Relaxed structures from a DFT study of interstitial Ni at the C core of the basal 30° Shockley partial in SiC (P63mc)

They can include metastable forms and reference structures, such as a clean host or a free molecule. Learned potentials proposed many of the starting structures, and made any amorphous part.

The defect in the dipole's cell (C448NiSi448, charge -2), relaxed in r2SCAN:
897
Lattice="19.1785 -20.1684 -0.681 18.2296 20.1684 0.7312 0 0 12.3107" pbc="T T T"
C 15.443 -0.332 0.028
C 19.06 -2.835 0.146
Si 20.821 -2.2 0.124
Si 11.826 0.254 0.069
C 17.261 -17.957 0.197
Si 20.83 -17.334 0.202
C 20.9 -5.354 0.237
Si 19.106 -4.729 0.221
C 13.748 -2.866 0.242
C 24.434 -2.801 0.181
Si 15.492 -2.219 0.165
Si 26.208 -2.139 0.195
C 15.546 -15.435 0.287
C 20.88 -15.442 0.254
Si 19.109 -14.81 0.263
C 19.136 -12.914 0.292
C 24.495 -12.923 0.319
Si 15.581 -12.287 0.324
Si 20.922 -12.29 0.293
C 15.591 -10.405 0.321
C 20.93 -10.398 0.303
Si 17.366 -9.771 0.3
Si 22.712 -9.764 0.325
C 17.362 -7.88 0.28
C 22.706 -7.862 0.317
Si 15.58 -7.258 0.293
Si 20.918 -7.244 0.281
C 15.565 -5.377 0.26
Si 13.779 -4.749 0.297
Si 24.474 -4.698 0.276
C 13.802 -12.905 0.364
C 10.256 -10.392 0.427
C 26.286 -10.405 0.387
Si 12.034 -9.769 0.373
C 12.032 -7.892 0.352
Si 10.253 -7.27 0.414
Si 26.284 -7.215 0.393
C 10.252 -5.404 0.423
C 26.281 -5.301 0.358
Si 28.07 -9.773 0.454
C 28.065 -7.857 0.479
Si 8.481 -4.773 0.512
Si 29.893 -4.701 0.545
Si 10.247 -2.28 0.456
C 10.249 -0.471 0.545
C 31.67 -5.352 0.599
C 8.478 -2.906 0.574
C 29.937 -2.803 0.605
C 3.214 -2.843 0.674
Si 5.002 -2.218 0.663
Si 31.749 -2.193 0.692
Si 8.626 0.266 0.69
C 5.074 -0.324 0.76
C 31.874 -0.298 0.84
Si 3.326 0.311 0.785
Si 35.413 0.32 0.844
Si 30.138 0.343 0.912
C 3.416 2.203 0.884
C 8.807 2.145 1.008
C 30.198 2.241 1.026
Si 7.036 2.797 0.954
Si 33.733 2.845 0.964
C 7.076 4.696 1.007
Si 5.297 5.34 0.973
Si 7.11 7.855 1.046
Si 28.478 2.972 1.142
Si 10.695 5.281 1.129
Si 32.013 5.375 1.07
C 10.689 7.207 1.129
C 12.506 4.691 1.25
C 28.488 4.827 1.163
Si 26.708 5.422 1.24
C 26.707 7.297 1.232
Si 12.471 7.847 1.206
Si 28.486 7.907 1.172
C 12.463 9.752 1.217
Si 24.925 10.402 1.228
C 24.926 12.278 1.224
C 25.001 2.252 1.313
Si 12.541 2.787 1.331
C 23.183 4.753 1.32
Si 16.077 5.347 1.322
Si 21.404 5.373 1.339
C 16.053 7.247 1.282
C 21.384 7.264 1.308
Si 17.827 7.875 1.303
Si 23.153 7.898 1.284
C 17.817 9.765 1.293
C 23.148 9.775 1.268
Si 14.246 10.387 1.263
Si 19.595 10.399 1.294
C 14.251 12.289 1.284
C 19.601 12.292 1.304
Si 12.47 12.92 1.25
Si 17.826 12.915 1.312
Si 23.158 12.913 1.273
C 17.848 14.804 1.345
C 23.171 14.792 1.306
Si 16.078 15.437 1.343
Si 21.41 15.434 1.344
Si 25.075 0.352 1.434
C 14.375 2.193 1.402
C 19.716 2.216 1.421
Si 17.924 2.835 1.417
Si 23.226 2.865 1.368
C 17.869 4.727 1.353
C 16.125 17.333 1.405
Si 17.916 17.963 1.425
C 23.348 -0.298 1.521
Si 14.555 0.294 1.548
Si 19.815 0.32 1.524
C 17.989 19.859 1.505
C 12.866 -0.356 1.598
C 18.073 -0.321 1.557
C 19.921 -17.959 1.727
Si 18.16 -17.329 1.744
C 16.401 -2.847 1.712
C 21.735 -2.824 1.687
Si 18.153 -2.209 1.671
Si 23.503 -2.182 1.684
C 18.208 -15.439 1.797
Si 16.441 -14.805 1.825
Si 21.785 -14.814 1.803
C 21.812 -12.914 1.832
Si 18.248 -12.29 1.835
C 18.258 -10.402 1.838
Si 20.037 -9.768 1.838
C 14.701 -7.89 1.842
C 20.031 -7.872 1.822
Si 18.247 -7.252 1.812
C 18.229 -5.366 1.772
C 23.583 -5.336 1.817
Si 16.441 -4.737 1.781
Si 21.783 -4.719 1.77
C 27.206 -2.723 1.815
Si 12.858 -2.236 1.788
C 16.467 -12.913 1.854
Si 12.921 -12.274 1.913
Si 23.602 -12.294 1.855
C 12.927 -10.4 1.904
C 23.607 -10.395 1.871
Si 14.703 -9.773 1.865
Si 25.392 -9.763 1.916
C 25.387 -7.849 1.921
Si 12.92 -7.272 1.879
Si 23.597 -7.232 1.86
C 12.915 -5.404 1.859
Si 27.19 -4.657 1.904
Si 9.363 -9.771 1.974
C 9.361 -7.9 1.959
Si 7.587 -7.277 2.024
Si 28.964 -7.227 2.035
C 7.588 -5.414 2.05
Si 11.137 -4.78 1.956
C 11.123 -2.915 1.99
C 28.974 -5.32 2.052
Si 5.834 -4.75 2.116
Si 29.049 -2.161 2.145
Si 32.578 -4.724 2.162
C 5.851 -2.864 2.183
C 32.626 -2.827 2.23
Si 7.64 -2.26 2.151
Si 2.345 -2.208 2.226
Si 34.426 -2.202 2.271
C 7.727 -0.368 2.278
C 2.41 -0.313 2.304
Si 0.661 0.318 2.323
Si 5.986 0.29 2.323
Si 27.634 0.55 2.347
C 34.511 -0.307 2.37
Si 32.756 0.329 2.405
Si 4.333 2.822 2.444
Ni 10.045 -0.352 2.51
C 29.271 -0.295 2.456
C 6.104 2.185 2.465
C 32.838 2.219 2.498
C 4.382 4.719 2.496
Si 9.779 2.684 2.632
Si 31.088 2.861 2.567
C 9.789 4.633 2.638
C 31.121 4.749 2.615
Si 8 5.301 2.569
C 8.006 7.221 2.591
C 27.619 2.368 2.705
Si 29.367 5.419 2.694
C 29.374 7.294 2.703
Si 9.792 7.842 2.657
C 9.785 9.753 2.682
Si 11.567 10.388 2.747
Si 25.852 2.918 2.823
C 25.827 4.79 2.797
Si 13.394 5.325 2.796
Si 24.053 5.398 2.843
C 13.376 7.232 2.76
C 18.722 7.256 2.848
C 24.042 7.281 2.821
Si 15.153 7.863 2.809
Si 20.493 7.885 2.845
Si 25.816 7.906 2.777
C 15.143 9.759 2.807
C 20.485 9.77 2.831
C 25.814 9.776 2.76
Si 16.924 10.393 2.83
Si 22.261 10.404 2.812
C 11.568 12.299 2.774
C 16.929 12.29 2.846
C 22.265 12.29 2.815
Si 15.151 12.913 2.833
Si 20.495 12.916 2.844
C 11.656 2.171 2.875
C 22.363 2.23 2.926
Si 15.247 2.821 2.936
Si 20.582 2.847 2.946
C 15.195 4.716 2.863
C 20.53 4.736 2.89
Si 18.746 5.36 2.885
C 15.174 14.806 2.866
C 20.513 14.802 2.877
Si 18.747 15.436 2.894
C 26.056 -0.248 2.989
Si 22.452 0.335 3.041
C 17.054 2.208 2.967
C 18.788 17.33 2.953
C 15.447 -0.333 3.119
C 20.711 -0.312 3.084
Si 11.941 0.269 3.107
Si 17.174 0.31 3.082
C 19.059 -2.835 3.226
Si 15.505 -2.221 3.244
Si 20.818 -2.2 3.204
C 17.26 -17.957 3.273
Si 20.825 -17.332 3.28
C 20.877 -15.44 3.333
Si 19.107 -14.808 3.341
C 15.573 -5.381 3.338
C 20.899 -5.355 3.316
Si 19.106 -4.729 3.3
C 13.768 -2.875 3.32
C 24.45 -2.789 3.258
Si 26.236 -2.119 3.279
C 15.547 -15.435 3.364
C 13.803 -12.905 3.441
C 19.135 -12.913 3.37
C 24.493 -12.919 3.396
Si 15.582 -12.288 3.401
Si 20.921 -12.289 3.371
C 15.592 -10.407 3.398
C 20.929 -10.398 3.38
Si 17.368 -9.772 3.378
Si 22.712 -9.764 3.403
C 12.034 -7.901 3.429
C 17.365 -7.882 3.357
C 22.705 -7.863 3.395
Si 15.584 -7.262 3.371
Si 20.918 -7.245 3.36
C 26.283 -5.301 3.434
Si 13.789 -4.76 3.374
Si 24.479 -4.692 3.353
C 10.254 -10.393 3.505
C 26.286 -10.404 3.465
Si 12.035 -9.775 3.45
Si 28.07 -9.772 3.531
Si 10.25 -7.29 3.488
Si 26.284 -7.214 3.47
C 10.244 -5.434 3.498
C 28.066 -7.857 3.556
Si 8.465 -4.805 3.591
Si 29.892 -4.702 3.627
Si 10.197 -2.336 3.633
C 31.67 -5.352 3.677
C 8.437 -2.958 3.664
C 29.933 -2.805 3.695
Si 4.99 -2.22 3.743
C 3.206 -2.845 3.752
Si 31.744 -2.189 3.777
C 5.045 -0.324 3.832
C 31.855 -0.295 3.936
Si 3.307 0.312 3.856
Si 35.414 0.321 3.919
Si 8.492 0.29 3.988
Si 30.099 0.351 4.007
C 3.409 2.206 3.961
Si 7.018 2.811 4.046
Si 33.733 2.846 4.041
C 8.79 2.161 4.129
C 30.201 2.239 4.11
C 7.069 4.705 4.087
Si 5.292 5.345 4.051
Si 32.014 5.375 4.147
Si 7.11 7.856 4.123
Si 28.472 2.928 4.229
C 28.484 4.802 4.244
Si 10.696 5.286 4.203
C 10.689 7.21 4.205
C 12.506 4.696 4.331
Si 26.71 5.416 4.318
C 26.707 7.293 4.309
Si 12.471 7.848 4.284
Si 28.485 7.908 4.25
C 12.463 9.753 4.295
C 23.147 9.775 4.345
Si 14.247 10.387 4.34
Si 24.925 10.401 4.307
C 24.926 12.277 4.304
Si 12.47 12.92 4.328
C 10.007 -0.621 4.431
C 25.001 2.261 4.388
Si 12.544 2.797 4.413
Si 23.226 2.866 4.444
C 17.869 4.727 4.431
C 23.183 4.753 4.397
Si 16.076 5.347 4.401
Si 21.404 5.373 4.417
C 16.053 7.247 4.36
C 21.383 7.265 4.386
Si 17.827 7.875 4.381
Si 23.152 7.898 4.362
C 17.817 9.765 4.371
Si 19.595 10.399 4.372
C 14.251 12.29 4.362
C 19.601 12.292 4.381
Si 17.826 12.914 4.39
Si 23.158 12.911 4.352
C 17.848 14.804 4.422
C 23.168 14.789 4.385
Si 16.078 15.437 4.42
Si 21.407 15.433 4.422
Si 25.115 0.369 4.496
C 14.368 2.19 4.481
C 19.715 2.216 4.5
Si 17.923 2.835 4.497
C 16.125 17.332 4.482
Si 17.916 17.963 4.501
C 18.07 -0.321 4.644
C 23.368 -0.289 4.583
Si 14.533 0.288 4.631
Si 19.812 0.32 4.607
C 17.989 19.859 4.58
C 12.824 -0.37 4.684
C 19.917 -17.958 4.805
Si 18.157 -17.329 4.822
Si 21.785 -4.717 4.847
C 16.403 -2.847 4.795
C 21.739 -2.821 4.763
Si 18.154 -2.21 4.752
Si 23.507 -2.175 4.757
C 18.207 -15.439 4.875
Si 16.44 -14.805 4.904
Si 21.782 -14.81 4.882
C 16.466 -12.913 4.933
C 21.811 -12.911 4.91
Si 18.247 -12.289 4.913
Si 23.603 -12.295 4.934
C 18.258 -10.402 4.917
C 23.607 -10.396 4.95
Si 14.706 -9.777 4.942
Si 20.037 -9.768 4.916
C 14.707 -7.898 4.919
C 20.031 -7.873 4.9
Si 18.247 -7.253 4.89
Si 23.597 -7.232 4.937
C 12.931 -5.427 4.934
C 18.23 -5.367 4.851
C 23.584 -5.336 4.891
Si 16.442 -4.738 4.861
C 27.198 -2.733 4.896
Si 12.865 -2.264 4.854
Si 12.921 -12.274 4.991
C 12.928 -10.401 4.983
Si 25.393 -9.763 4.994
C 9.36 -7.903 5.042
C 25.388 -7.848 4.999
Si 12.929 -7.287 4.955
Si 11.152 -4.84 5.02
Si 27.188 -4.66 4.982
C 11.168 -3.019 5.04
Si 9.363 -9.773 5.054
Si 7.585 -7.279 5.109
Si 28.964 -7.229 5.113
C 7.584 -5.416 5.139
C 28.972 -5.323 5.131
Si 5.827 -4.752 5.196
Si 32.58 -4.725 5.239
Si 7.603 -2.242 5.225
Si 29.02 -2.15 5.224
C 5.831 -2.87 5.266
C 32.632 -2.829 5.306
Si 2.34 -2.208 5.305
Si 34.429 -2.202 5.347
C 7.543 -0.353 5.422
C 2.402 -0.312 5.383
C 34.519 -0.307 5.445
Si 0.654 0.318 5.402
Si 5.88 0.307 5.426
C 29.16 -0.264 5.516
Si 32.768 0.33 5.474
C 6.076 2.196 5.547
Si 4.318 2.834 5.525
C 32.842 2.22 5.575
Si 31.092 2.863 5.641
C 4.376 4.726 5.575
Si 8 5.304 5.647
Si 9.788 2.728 5.71
C 9.794 4.652 5.716
C 31.122 4.751 5.692
C 8.005 7.222 5.669
Si 9.792 7.843 5.735
C 27.591 2.372 5.778
Si 29.368 5.422 5.763
C 13.376 7.234 5.839
C 29.374 7.295 5.778
C 9.785 9.754 5.76
C 25.813 9.775 5.838
Si 11.568 10.389 5.825
C 11.639 2.156 5.939
Si 25.837 2.929 5.898
C 15.194 4.714 5.94
C 25.821 4.797 5.877
Si 13.393 5.328 5.876
Si 24.05 5.401 5.921
C 18.722 7.255 5.926
C 24.04 7.283 5.898
Si 15.153 7.864 5.887
Si 20.493 7.885 5.923
Si 25.815 7.904 5.854
C 15.143 9.759 5.885
C 20.485 9.77 5.909
Si 16.924 10.393 5.908
Si 22.261 10.403 5.89
C 11.568 12.299 5.852
C 16.93 12.29 5.923
C 22.265 12.29 5.894
Si 15.151 12.913 5.911
Si 20.494 12.916 5.922
C 15.175 14.806 5.943
C 10.218 -0.525 5.984
C 25.95 -0.286 6.045
C 17.048 2.207 6.045
C 22.366 2.23 6.004
Si 15.242 2.819 6.016
Si 20.583 2.847 6.025
C 20.531 4.736 5.967
Si 18.746 5.36 5.963
C 20.511 14.801 5.955
Si 18.746 15.436 5.972
C 18.784 17.33 6.031
Si 22.463 0.335 6.11
Si 27.59 0.554 6.141
C 15.421 -0.333 6.203
C 20.718 -0.312 6.16
Si 11.862 0.256 6.161
Si 17.158 0.309 6.163
C 19.061 -2.835 6.305
C 24.435 -2.801 6.337
Si 15.498 -2.221 6.325
Si 20.821 -2.2 6.282
C 17.259 -17.957 6.352
Si 20.82 -17.329 6.36
C 15.546 -15.435 6.443
C 20.875 -15.438 6.411
Si 19.106 -14.807 6.419
C 19.135 -12.912 6.448
Si 20.921 -12.289 6.45
C 17.364 -7.881 6.436
Si 15.583 -7.261 6.448
Si 20.918 -7.245 6.437
C 15.57 -5.38 6.416
C 20.9 -5.355 6.393
Si 19.107 -4.729 6.378
Si 24.474 -4.698 6.431
C 13.76 -2.87 6.4
Si 26.209 -2.139 6.35
C 13.802 -12.905 6.52
C 24.497 -12.926 6.474
Si 15.581 -12.288 6.48
C 15.592 -10.407 6.479
C 20.93 -10.397 6.459
C 26.286 -10.404 6.543
Si 12.035 -9.774 6.529
Si 17.367 -9.772 6.456
Si 22.712 -9.764 6.481
C 12.033 -7.899 6.508
C 22.706 -7.862 6.473
Si 26.284 -7.214 6.548
C 26.281 -5.301 6.514
Si 13.785 -4.757 6.452
Si 10.264 -2.331 6.538
C 10.255 -10.394 6.584
Si 28.07 -9.772 6.609
C 28.065 -7.857 6.634
Si 10.249 -7.289 6.571
C 10.246 -5.432 6.575
Si 8.48 -4.78 6.662
Si 29.893 -4.701 6.7
C 8.484 -2.905 6.716
C 31.67 -5.352 6.754
C 3.199 -2.847 6.832
C 29.937 -2.803 6.76
Si 4.978 -2.217 6.823
Si 31.75 -2.193 6.848
C 4.996 -0.325 6.933
Si 8.656 0.216 6.882
Si 3.28 0.316 6.949
C 31.875 -0.298 6.995
Si 35.411 0.321 7
C 3.401 2.209 7.042
Si 30.139 0.343 7.067
Si 7.043 2.777 7.115
Si 33.732 2.846 7.12
Si 5.3 5.335 7.128
C 8.838 2.11 7.177
C 30.199 2.241 7.182
C 7.084 4.684 7.162
Si 32.013 5.375 7.226
Si 7.111 7.856 7.202
Si 28.478 2.972 7.297
C 28.488 4.826 7.319
Si 10.698 5.292 7.284
C 10.69 7.213 7.283
Si 28.485 7.906 7.329
C 12.503 4.691 7.405
Si 26.708 5.421 7.395
C 16.053 7.246 7.437
C 26.706 7.296 7.388
Si 12.472 7.85 7.362
Si 23.152 7.898 7.44
C 12.463 9.754 7.373
C 17.817 9.765 7.449
C 23.147 9.775 7.424
Si 14.247 10.388 7.418
Si 19.595 10.399 7.45
Si 24.925 10.4 7.387
C 14.251 12.29 7.44
C 24.924 12.276 7.386
Si 12.471 12.92 7.405
Si 23.157 12.91 7.431
C 25.001 2.252 7.469
Si 12.531 2.787 7.491
Si 23.226 2.865 7.524
C 17.868 4.726 7.509
C 23.184 4.753 7.475
Si 16.076 5.346 7.478
Si 21.404 5.373 7.495
C 21.384 7.264 7.464
Si 17.826 7.875 7.458
C 19.6 12.292 7.46
Si 17.826 12.914 7.468
C 17.847 14.804 7.501
C 23.166 14.789 7.465
Si 16.077 15.437 7.499
Si 21.405 15.432 7.501
Si 25.077 0.352 7.59
C 14.357 2.191 7.559
C 19.713 2.215 7.577
Si 17.92 2.834 7.574
C 16.123 17.333 7.561
Si 17.914 17.963 7.581
C 18.064 -0.322 7.717
C 23.35 -0.298 7.677
Si 14.481 0.291 7.711
Si 19.809 0.319 7.682
C 17.986 19.859 7.662
C 21.736 -2.824 7.843
Si 18.15 -2.21 7.83
Si 23.504 -2.183 7.84
C 12.745 -0.353 7.761
C 19.916 -17.957 7.885
Si 18.157 -17.328 7.9
C 18.228 -5.366 7.929
Si 16.439 -4.737 7.939
Si 21.784 -4.719 7.926
C 16.398 -2.846 7.873
Si 12.842 -2.238 7.929
C 18.206 -15.438 7.953
Si 16.44 -14.804 7.982
Si 21.786 -14.814 7.959
C 16.466 -12.913 8.011
C 21.813 -12.914 7.987
Si 18.247 -12.289 7.992
Si 23.604 -12.297 8.01
C 18.257 -10.402 7.995
C 23.608 -10.397 8.026
Si 14.702 -9.772 8.02
Si 20.036 -9.768 7.994
C 14.7 -7.889 7.997
C 20.03 -7.872 7.978
Si 12.919 -7.271 8.033
Si 18.246 -7.252 7.968
Si 23.597 -7.232 8.016
C 12.913 -5.401 8.011
C 23.584 -5.336 7.973
C 27.207 -2.723 7.97
Si 12.921 -12.273 8.07
C 12.926 -10.399 8.061
Si 9.363 -9.77 8.133
Si 25.393 -9.763 8.072
C 9.361 -7.899 8.122
C 25.387 -7.849 8.077
Si 11.134 -4.782 8.087
Si 27.19 -4.657 8.059
C 11.12 -2.919 8.08
Si 7.588 -7.269 8.183
Si 28.964 -7.227 8.191
C 7.593 -5.4 8.209
C 28.974 -5.32 8.208
Si 5.834 -4.746 8.269
Si 32.578 -4.724 8.318
C 5.852 -2.861 8.331
Si 7.638 -2.238 8.294
Si 29.05 -2.161 8.3
C 32.626 -2.827 8.386
Si 2.339 -2.208 8.386
Si 34.425 -2.202 8.427
C 7.675 -0.358 8.395
C 2.392 -0.313 8.473
C 34.511 -0.307 8.527
Si 0.65 0.319 8.486
Si 5.955 0.289 8.455
Si 27.635 0.55 8.502
C 29.272 -0.295 8.611
Si 32.756 0.329 8.561
C 6.098 2.181 8.617
Si 4.331 2.823 8.598
C 32.838 2.219 8.654
Si 31.088 2.861 8.723
C 4.383 4.718 8.651
Si 8.004 5.3 8.724
C 8.006 7.22 8.746
Si 9.794 2.709 8.783
C 9.793 4.645 8.788
C 31.121 4.749 8.771
Si 29.367 5.42 8.85
Si 9.792 7.843 8.813
C 9.785 9.754 8.838
C 27.62 2.368 8.86
C 13.375 7.231 8.916
C 29.374 7.294 8.859
Si 25.816 7.905 8.933
C 25.814 9.776 8.917
Si 11.568 10.389 8.903
C 11.568 12.299 8.929
C 11.637 2.161 9.024
Si 25.852 2.918 8.979
C 15.193 4.713 9.017
C 20.53 4.736 9.045
C 25.827 4.79 8.953
Si 13.392 5.324 8.953
Si 18.746 5.36 9.04
Si 24.054 5.398 8.999
C 18.722 7.256 9.003
C 24.042 7.281 8.976
Si 15.152 7.863 8.965
Si 20.493 7.885 9.001
C 15.143 9.759 8.963
C 20.485 9.77 8.987
Si 16.924 10.393 8.986
Si 22.261 10.404 8.968
C 16.929 12.29 9.001
C 22.264 12.29 8.973
Si 15.151 12.913 8.989
Si 20.494 12.916 9
C 15.174 14.806 9.022
C 20.511 14.8 9.035
C 26.057 -0.248 9.144
C 17.045 2.206 9.122
C 22.362 2.23 9.081
Si 15.238 2.817 9.094
Si 20.581 2.847 9.101
Si 18.746 15.436 9.05
C 18.784 17.329 9.111
C 20.711 -0.313 9.236
Si 17.147 0.308 9.234
Si 22.452 0.335 9.195
C 15.402 -0.331 9.271
Si 11.792 0.256 9.283
C 17.259 -17.957 9.43
Si 20.828 -17.333 9.435
C 19.058 -2.836 9.381
C 24.451 -2.789 9.413
Si 15.485 -2.218 9.4
Si 20.818 -2.2 9.359
Si 26.237 -2.119 9.434
C 15.546 -15.435 9.52
C 20.879 -15.441 9.488
Si 19.108 -14.809 9.496
C 19.136 -12.913 9.525
Si 20.922 -12.29 9.527
C 20.93 -10.398 9.536
Si 17.366 -9.77 9.534
C 17.361 -7.879 9.513
Si 15.579 -7.257 9.526
Si 20.918 -7.245 9.515
C 15.563 -5.376 9.493
C 20.899 -5.355 9.472
Si 13.777 -4.747 9.53
Si 19.105 -4.729 9.456
Si 24.48 -4.692 9.509
C 13.741 -2.86 9.474
C 10.207 -0.479 9.475
C 13.803 -12.904 9.597
C 24.497 -12.925 9.552
Si 15.581 -12.286 9.558
C 15.59 -10.404 9.556
C 26.286 -10.405 9.62
Si 12.034 -9.769 9.607
Si 22.712 -9.765 9.558
C 12.032 -7.892 9.585
C 22.705 -7.863 9.55
Si 10.252 -7.271 9.645
Si 26.285 -7.215 9.625
C 10.251 -5.407 9.649
C 26.283 -5.301 9.59
Si 10.236 -2.255 9.635
C 10.255 -10.39 9.662
Si 28.07 -9.773 9.686
C 28.066 -7.857 9.711
Si 8.482 -4.769 9.742
C 31.669 -5.352 9.833
Si 29.892 -4.702 9.783
C 8.477 -2.906 9.799
C 3.212 -2.844 9.907
C 29.933 -2.805 9.85
Si 4.998 -2.218 9.894
Si 31.744 -2.189 9.933
Si 8.659 0.236 9.944
C 5.053 -0.325 9.986
Si 3.314 0.311 10.015
C 31.854 -0.295 10.092
Si 35.413 0.321 10.079
C 3.412 2.204 10.116
Si 30.099 0.351 10.162
C 8.824 2.13 10.25
Si 7.045 2.785 10.188
Si 33.733 2.846 10.197
C 7.08 4.689 10.239
Si 5.3 5.336 10.205
C 30.201 2.239 10.266
Si 32.014 5.376 10.303
Si 7.111 7.855 10.278
Si 28.472 2.928 10.384
C 28.484 4.802 10.4
Si 10.697 5.288 10.359
C 10.69 7.211 10.36
Si 12.471 7.848 10.439
Si 28.485 7.91 10.406
C 25.001 2.261 10.543
C 12.504 4.69 10.484
Si 26.71 5.416 10.473
C 16.053 7.246 10.514
C 21.384 7.265 10.541
C 26.708 7.294 10.465
Si 17.826 7.875 10.536
Si 23.153 7.899 10.517
C 12.463 9.753 10.45
C 17.817 9.765 10.526
C 23.149 9.776 10.501
Si 14.247 10.387 10.496
Si 19.595 10.399 10.528
Si 24.926 10.404 10.463
C 14.251 12.29 10.517
C 19.6 12.292 10.538
C 24.927 12.282 10.46
Si 12.47 12.92 10.483
Si 17.826 12.914 10.546
Si 23.159 12.914 10.507
C 23.171 14.793 10.54
C 14.361 2.193 10.64
Si 12.532 2.784 10.569
Si 17.922 2.835 10.649
Si 23.226 2.866 10.598
C 17.869 4.726 10.585
C 23.183 4.754 10.552
Si 16.076 5.347 10.554
Si 21.404 5.373 10.572
C 17.847 14.803 10.579
Si 16.078 15.437 10.577
Si 21.41 15.434 10.577
C 16.124 17.332 10.638
C 23.369 -0.29 10.737
Si 25.115 0.369 10.651
C 19.714 2.216 10.654
Si 17.915 17.963 10.659
C 17.986 19.859 10.742
C 18.067 -0.322 10.786
Si 14.491 0.292 10.797
Si 19.809 0.319 10.755
C 16.395 -2.846 10.946
C 21.739 -2.821 10.917
Si 18.148 -2.21 10.904
Si 23.508 -2.175 10.912
C 12.768 -0.348 10.858
C 19.922 -17.96 10.961
Si 18.16 -17.33 10.977
C 18.208 -15.44 11.03
Si 21.787 -14.814 11.036
Si 18.245 -7.251 11.045
C 18.226 -5.365 11.006
C 23.585 -5.336 11.047
Si 16.437 -4.736 11.015
Si 21.785 -4.717 11.002
Si 12.836 -2.229 11.016
Si 16.441 -14.805 11.059
C 16.466 -12.913 11.088
C 21.813 -12.914 11.065
Si 12.921 -12.272 11.146
Si 18.248 -12.289 11.069
Si 23.604 -12.296 11.088
C 12.926 -10.397 11.138
C 18.257 -10.402 11.072
C 23.608 -10.396 11.104
Si 14.702 -9.77 11.098
Si 20.036 -9.768 11.071
Si 25.393 -9.763 11.149
C 14.698 -7.886 11.075
C 20.03 -7.872 11.056
Si 12.917 -7.265 11.111
Si 23.598 -7.232 11.092
C 12.909 -5.395 11.09
Si 27.188 -4.66 11.137
C 27.198 -2.733 11.052
Si 9.365 -9.765 11.209
C 9.364 -7.89 11.197
C 25.388 -7.849 11.154
Si 11.131 -4.765 11.173
C 11.109 -2.907 11.176
Si 7.59 -7.267 11.26
Si 28.964 -7.229 11.269
C 7.595 -5.4 11.287
C 28.972 -5.324 11.286
Si 5.837 -4.745 11.348
Si 32.58 -4.726 11.395
C 5.856 -2.861 11.412
Si 7.641 -2.238 11.371
Si 29.02 -2.15 11.379
C 32.631 -2.83 11.462
Si 2.348 -2.208 11.461
Si 34.428 -2.202 11.503
C 7.685 -0.353 11.465
C 2.417 -0.313 11.544
Si 5.97 0.292 11.534
C 34.517 -0.307 11.602
Si 0.663 0.317 11.561
Si 32.768 0.33 11.63
C 29.159 -0.264 11.672
C 6.099 2.186 11.692
C 32.842 2.22 11.731
Si 4.334 2.823 11.674
C 4.383 4.719 11.729
Si 31.092 2.864 11.797
C 31.122 4.751 11.847
Si 8.001 5.302 11.801
C 8.005 7.221 11.823
C 27.59 2.372 11.933
Si 9.787 2.718 11.854
C 9.793 4.649 11.866
Si 29.369 5.422 11.919
C 29.375 7.296 11.933
Si 9.792 7.841 11.891
C 9.785 9.753 11.916
C 25.821 4.797 12.032
Si 13.393 5.325 12.029
C 13.375 7.232 11.993
Si 15.152 7.863 12.042
Si 25.817 7.907 12.009
C 15.143 9.759 12.04
C 25.815 9.778 11.992
Si 11.568 10.388 11.98
Si 22.261 10.405 12.045
C 11.567 12.298 12.007
C 22.265 12.291 12.049
C 11.633 2.156 12.105
Si 25.837 2.929 12.053
C 15.195 4.716 12.094
C 20.531 4.736 12.122
Si 18.746 5.36 12.117
Si 24.05 5.401 12.076
C 18.722 7.255 12.081
C 24.041 7.284 12.054
Si 20.493 7.885 12.078
C 20.485 9.77 12.064
Si 16.924 10.393 12.063
C 16.929 12.29 12.079
Si 15.151 12.913 12.067
Si 20.495 12.917 12.077
C 15.175 14.805 12.099
C 20.513 14.802 12.111
Si 18.748 15.437 12.127
C 25.95 -0.286 12.2
C 17.053 2.208 12.198
C 22.366 2.23 12.158
Si 15.246 2.821 12.169
Si 20.583 2.847 12.178
C 18.789 17.331 12.187
C 20.718 -0.312 12.311
Si 17.169 0.31 12.306
Si 22.462 0.335 12.263
Si 27.589 0.554 12.297
